Relaxed structures from a DFT study of Rh(CH2CHCH2)3 adsorbed on Rh(111) precovered with 3.8 NH per nm²

They can include metastable forms and reference structures, such as a clean host or a free molecule. Learned potentials proposed many of the starting structures, and made any amorphous part.

A slab (C9H21N6Rh101), relaxed in rev-vdW-DF2 with the first 50 atoms held:
137
Lattice="13.4753 0 0 -6.7377 11.67 0 0 0 27.5" pbc="T T F"
Rh 0 1.556 6
Rh 2.695 1.556 6
Rh 5.39 1.556 6
Rh 8.085 1.556 6
Rh 10.78 1.556 6
Rh -1.347 3.89 6
Rh 1.348 3.89 6
Rh 4.043 3.89 6
Rh 6.738 3.89 6
Rh 9.433 3.89 6
Rh -2.695 6.224 6
Rh 0 6.224 6
Rh 2.695 6.224 6
Rh 5.39 6.224 6
Rh 8.085 6.224 6
Rh -4.043 8.558 6
Rh -1.347 8.558 6
Rh 1.348 8.558 6
Rh 4.043 8.558 6
Rh 6.738 8.558 6
Rh -5.39 10.892 6
Rh -2.695 10.892 6
Rh 0 10.892 6
Rh 2.695 10.892 6
Rh 5.39 10.892 6
Rh 1.348 0.778 8.2
Rh 4.043 0.778 8.2
Rh 6.738 0.778 8.2
Rh 9.433 0.778 8.2
Rh 12.128 0.778 8.2
Rh 0 3.112 8.2
Rh 2.695 3.112 8.2
Rh 5.39 3.112 8.2
Rh 8.085 3.112 8.2
Rh 10.78 3.112 8.2
Rh -1.347 5.446 8.2
Rh 1.348 5.446 8.2
Rh 4.043 5.446 8.2
Rh 6.738 5.446 8.2
Rh 9.433 5.446 8.2
Rh -2.695 7.78 8.2
Rh 0 7.78 8.2
Rh 2.695 7.78 8.2
Rh 5.39 7.78 8.2
Rh 8.085 7.78 8.2
Rh -4.043 10.114 8.2
Rh -1.347 10.114 8.2
Rh 1.348 10.114 8.2
Rh 4.043 10.114 8.2
Rh 6.738 10.114 8.2
Rh 2.69 0.002 10.331
Rh 5.384 4.672 10.335
Rh 1.35 6.999 10.332
Rh 9.428 6.999 10.33
Rh 5.392 9.335 10.329
Rh 0.01 0.001 10.388
Rh 5.38 0.004 10.354
Rh 8.087 0.006 10.358
Rh 1.35 2.333 10.365
Rh 4.045 2.341 10.378
Rh 6.736 2.337 10.372
Rh 9.432 2.328 10.374
Rh 12.122 2.329 10.374
Rh 0.001 4.67 10.371
Rh 2.687 4.677 10.398
Rh 8.086 4.667 10.381
Rh 10.773 4.659 10.38
Rh -1.351 7.001 10.377
Rh 4.039 6.999 10.405
Rh 6.737 7 10.399
Rh -2.706 9.332 10.37
Rh 0.001 9.328 10.354
Rh 2.703 9.344 10.393
Rh 8.081 9.337 10.403
Rh 4.049 11.668 10.374
Rh 5.411 1.537 12.498
Rh 9.44 3.851 12.523
Rh -1.346 8.595 12.512
Rh -0.021 10.878 12.512
Rh 2.653 10.903 12.549
Rh 10.747 1.518 12.636
Rh -0.039 1.557 12.609
Rh 2.736 1.569 12.634
Rh 8.058 1.565 12.626
Rh 1.361 3.846 12.623
Rh -1.365 3.913 12.634
Rh 3.992 3.869 12.627
Rh 6.776 3.866 12.618
Rh -2.644 6.185 12.618
Rh -0.033 6.249 12.635
Rh 2.673 6.233 12.606
Rh 5.386 6.204 12.604
Rh 8.092 6.224 12.608
Rh -4.042 8.539 12.601
Rh 1.347 8.598 12.608
Rh 4.05 8.57 12.609
Rh 6.737 8.554 12.608
Rh -5.372 10.909 12.596
Rh -2.651 10.856 12.624
Rh 5.407 10.933 12.591
N -0.021 3.111 13.843
N 5.392 4.626 13.801
N -4.003 6.973 13.808
N 1.331 7.04 13.816
N 5.397 9.372 13.809
N -4 11.66 13.811
H 2.624 11.149 14.543
C 8.103 1.295 14.749
C 10.615 1.268 14.726
H 5.396 4.644 14.828
H -4.011 6.985 14.834
H 1.339 7.077 14.844
H 5.413 9.377 14.837
H -3.995 11.646 14.838
C 9.353 0.544 14.94
H -0.015 3.112 14.87
H 11.516 0.719 15.028
H 7.17 0.765 14.985
H 10.61 2.296 15.118
H 8.124 2.309 15.172
H 0.681 9.982 15.168
H 2.993 9.226 15.588
C 1.029 9.894 16.209
C 2.379 9.511 16.45
H -0.741 10.839 17.037
Rh 2.074 11.601 16.956
H 9.802 2.507 17.234
H 11.567 0.743 17.253
C 0.238 10.41 17.258
H 2.667 9.057 17.404
C 10.667 0.602 17.853
C 9.689 1.634 17.882
H 0.376 10.047 18.281
C 8.461 1.4 18.545
H 7.646 2.12 18.455
H 4.046 11.605 18.713
H 8.437 0.773 19.441
